Relaxed structures from a DFT study of N at the Σ11 (113)[1-10] symmetric tilt grain boundary in fcc Rh

They can include metastable forms and reference structures, such as a clean host or a free molecule. Learned potentials proposed many of the starting structures, and made any amorphous part.

A bicrystal and its third vector (NRh168), relaxed in r2SCAN:
169
Lattice="9.4061 4.4566 0 0 8.9132 0 0 0 27.8074" pbc="T T T"
Rh 1.342 3.245 0
Rh 4.03 3.245 0
Rh 6.717 3.244 0
Rh 2.686 7.701 0
Rh 5.373 7.701 0
Rh 8.06 7.7 0
Rh 9.405 12.157 0
Rh 1.342 5.675 1.267
Rh 4.029 5.675 1.267
Rh 6.716 5.675 1.268
Rh 9.405 5.674 1.268
Rh 2.686 10.132 1.268
Rh 5.373 10.131 1.268
Rh 8.061 10.131 1.268
Rh 0 3.657 2.325
Rh 2.686 3.658 2.326
Rh 5.372 3.657 2.325
Rh 1.342 8.114 2.326
Rh 4.03 8.114 2.326
Rh 6.718 8.114 2.325
Rh 8.06 12.57 2.324
Rh 1.343 1.635 3.508
Rh 2.686 6.092 3.508
Rh 5.374 6.092 3.509
Rh 8.061 6.091 3.506
Rh 4.03 10.548 3.508
Rh 6.718 10.548 3.506
Rh 9.404 10.548 3.509
Rh 1.343 4.057 4.648
Rh 4.029 4.057 4.648
Rh 6.716 4.057 4.643
Rh 0 8.515 4.645
Rh 2.686 8.515 4.645
Rh 5.373 8.515 4.645
Rh 8.062 8.513 4.643
Rh 2.686 2.033 5.793
Rh 1.343 6.491 5.791
Rh 4.029 6.491 5.791
Rh 6.715 6.489 5.787
Rh 9.405 6.491 5.791
Rh 5.373 10.948 5.791
Rh 8.063 10.946 5.787
Rh 2.686 4.465 6.939
Rh 5.374 4.466 6.937
Rh 8.061 4.466 6.936
Rh 1.343 8.922 6.937
Rh 4.029 8.922 6.937
Rh 6.717 8.922 6.936
Rh 9.404 8.923 6.937
Rh 1.336 2.439 8.086
Rh 4.035 2.439 8.086
Rh 2.686 6.895 8.085
Rh 5.374 6.899 8.083
Rh 8.052 6.897 8.072
Rh 6.726 11.353 8.072
Rh 9.404 11.356 8.083
Rh 1.339 4.873 9.231
Rh 4.033 4.873 9.231
Rh 6.72 4.875 9.229
Rh 9.401 4.875 9.226
Rh 2.686 9.323 9.228
Rh 5.378 9.332 9.226
Rh 8.058 9.332 9.229
Rh 2.686 2.826 10.341
Rh 5.381 2.843 10.36
Rh 1.339 7.292 10.37
Rh 4.033 7.292 10.37
Rh 6.718 7.3 10.372
Rh 9.397 7.299 10.361
Rh 8.059 11.756 10.372
Rh 1.338 0.802 11.535
Rh 2.686 5.278 11.532
Rh 5.392 5.292 11.546
Rh 4.034 9.715 11.535
Rh 9.385 9.749 11.546
Rh 8.067 5.278 11.558
Rh 6.711 9.734 11.558
Rh 1.268 3.287 12.586
Rh 4.105 3.287 12.587
Rh 6.722 3.257 12.624
Rh 2.686 7.664 12.606
Rh 5.377 7.715 12.626
Rh 8.057 7.714 12.624
Rh 9.401 12.171 12.626
N 2.686 2.875 13.904
Rh 1.329 5.72 13.903
Rh 4.042 5.72 13.903
Rh 6.715 5.686 13.902
Rh 9.367 5.654 13.903
Rh 2.686 9.88 13.902
Rh 5.411 10.11 13.903
Rh 8.063 10.143 13.902
Rh 1.267 3.288 15.221
Rh 4.104 3.287 15.221
Rh 6.721 3.257 15.184
Rh 2.685 7.665 15.201
Rh 5.377 7.715 15.182
Rh 8.056 7.714 15.184
Rh 9.4 12.172 15.182
Rh 8.067 5.28 16.248
Rh 6.711 9.736 16.248
Rh 1.338 0.804 16.27
Rh 2.686 5.28 16.274
Rh 5.393 5.294 16.26
Rh 4.034 9.717 16.27
Rh 9.385 9.751 16.26
Rh 5.381 2.843 17.446
Rh 1.339 7.293 17.436
Rh 4.033 7.293 17.436
Rh 6.718 7.301 17.435
Rh 9.397 7.3 17.446
Rh 8.059 11.757 17.435
Rh 2.686 2.826 17.465
Rh 1.338 4.872 18.576
Rh 4.033 4.872 18.575
Rh 6.72 4.874 18.579
Rh 9.4 4.874 18.581
Rh 2.686 9.322 18.579
Rh 5.377 9.331 18.581
Rh 8.057 9.331 18.579
Rh 1.336 2.44 19.721
Rh 4.035 2.44 19.721
Rh 2.686 6.896 19.722
Rh 5.373 6.9 19.723
Rh 8.052 6.898 19.734
Rh 6.726 11.355 19.734
Rh 9.404 11.357 19.723
Rh 2.686 4.466 20.868
Rh 5.374 4.467 20.869
Rh 8.061 4.466 20.871
Rh 1.342 8.923 20.87
Rh 4.029 8.923 20.87
Rh 6.716 8.923 20.871
Rh 9.404 8.923 20.869
Rh -0.001 2.034 22.017
Rh 2.686 2.033 22.014
Rh 1.343 6.491 22.016
Rh 4.029 6.491 22.016
Rh 6.715 6.489 22.02
Rh 5.372 10.947 22.017
Rh 8.063 10.945 22.02
Rh 1.343 4.059 23.159
Rh 4.029 4.059 23.159
Rh 6.716 4.058 23.164
Rh -0.001 8.516 23.162
Rh 2.686 8.516 23.162
Rh 5.372 8.516 23.162
Rh 8.061 8.515 23.164
Rh 1.342 1.635 24.3
Rh 2.686 6.091 24.3
Rh 5.373 6.092 24.299
Rh 8.06 6.092 24.302
Rh 4.029 10.548 24.3
Rh 6.717 10.548 24.302
Rh 9.404 10.548 24.299
Rh -0.001 3.656 25.483
Rh 2.686 3.656 25.482
Rh 5.372 3.656 25.483
Rh 1.342 8.113 25.482
Rh 4.03 8.113 25.482
Rh 6.718 8.113 25.483
Rh 8.06 12.569 25.483
Rh 1.342 5.675 26.54
Rh 4.029 5.675 26.54
Rh 6.716 5.675 26.54
Rh 9.405 5.674 26.54
Rh 2.686 10.132 26.54
Rh 5.373 10.131 26.54
Rh 8.061 10.131 26.54

A bicrystal and its third vector (NRh72), relaxed in r2SCAN:
73
Lattice="4.0312 4.4566 0 -4.0312 4.4566 0 0.0001 0 27.8969" pbc="T T T"
Rh -1.344 3.241 0.001
Rh 1.344 3.241 0.001
Rh 0 7.697 0.001
Rh 0.001 1.213 1.267
Rh -1.343 5.669 1.267
Rh 1.344 5.67 1.267
Rh 2.688 3.65 2.326
Rh -2.686 3.653 2.327
Rh 0 3.653 2.327
Rh -1.343 1.628 3.507
Rh 1.343 1.63 3.51
Rh 0.002 6.087 3.51
Rh -1.343 4.052 4.645
Rh 1.345 4.053 4.647
Rh 0 8.51 4.647
Rh 0.004 2.029 5.792
Rh -1.343 6.484 5.793
Rh 1.341 6.486 5.792
Rh -2.686 4.462 6.941
Rh 0 4.462 6.941
Rh 2.688 4.46 6.941
Rh -1.343 2.433 8.066
Rh 1.342 2.437 8.09
Rh 0.003 6.894 8.09
Rh -0.002 0.415 9.234
Rh -1.343 4.861 9.23
Rh 1.347 4.872 9.235
Rh -0.003 2.837 10.37
Rh -1.343 7.284 10.354
Rh 1.348 7.294 10.37
Rh -2.677 5.275 11.541
Rh -0.009 5.275 11.541
Rh 2.688 5.274 11.549
Rh -1.343 3.201 12.63
Rh 1.281 3.28 12.617
Rh 0.064 7.737 12.617
Rh -0.019 1.228 13.95
Rh -1.344 5.415 13.95
Rh 1.363 5.685 13.95
N -1.343 7.328 13.949
Rh -1.344 3.201 15.269
Rh 1.28 3.28 15.282
Rh 0.064 7.737 15.282
Rh 2.687 5.274 16.35
Rh -2.678 5.275 16.358
Rh -0.009 5.275 16.358
Rh -0.003 2.837 17.529
Rh -1.344 7.284 17.546
Rh 1.347 7.294 17.529
Rh -0.003 0.415 18.665
Rh -1.344 4.861 18.669
Rh 1.347 4.872 18.665
Rh -1.344 2.433 19.834
Rh 1.341 2.437 19.809
Rh 0.003 6.894 19.809
Rh -2.687 4.462 20.958
Rh -0.001 4.462 20.958
Rh 2.687 4.46 20.958
Rh 0.003 2.029 22.108
Rh -1.344 6.484 22.106
Rh 1.34 6.486 22.108
Rh -1.344 4.052 23.255
Rh 1.344 4.053 23.252
Rh -0.001 8.51 23.252
Rh -1.344 1.628 24.392
Rh 1.342 1.63 24.389
Rh 0.001 6.087 24.389
Rh 2.687 3.65 25.574
Rh -2.687 3.653 25.572
Rh -0.001 3.653 25.572
Rh 0 1.213 26.632
Rh -1.344 5.669 26.633
Rh 1.344 5.67 26.632

A bicrystal and its third vector (NRh24), relaxed in r2SCAN:
25
Lattice="2.6874 0 0 1.3437 4.4566 0.0013 -0.0001 0.0084 28.2508" pbc="T T T"
Rh 1.341 3.242 0
Rh 2.685 1.22 1.266
Rh 2.685 3.661 2.324
Rh 1.342 1.636 3.509
Rh 1.341 4.061 4.643
Rh 2.685 2.038 5.789
Rh 1.342 0.01 6.942
Rh 1.342 2.438 8.066
Rh 2.685 0.417 9.23
Rh 2.686 2.832 10.362
Rh 1.342 0.822 11.512
Rh 1.341 3.274 12.652
Rh 2.686 1.044 14.123
N 2.685 2.904 14.129
Rh 1.341 3.287 15.601
Rh 1.342 0.838 16.739
Rh 2.686 2.846 17.891
Rh 2.685 0.43 19.022
Rh 1.341 2.453 20.185
Rh 1.341 0.025 21.309
Rh 2.685 2.053 22.463
Rh 1.341 4.076 23.608
Rh 1.341 1.652 24.743
Rh 2.685 3.677 25.927
Rh 2.685 1.235 26.987
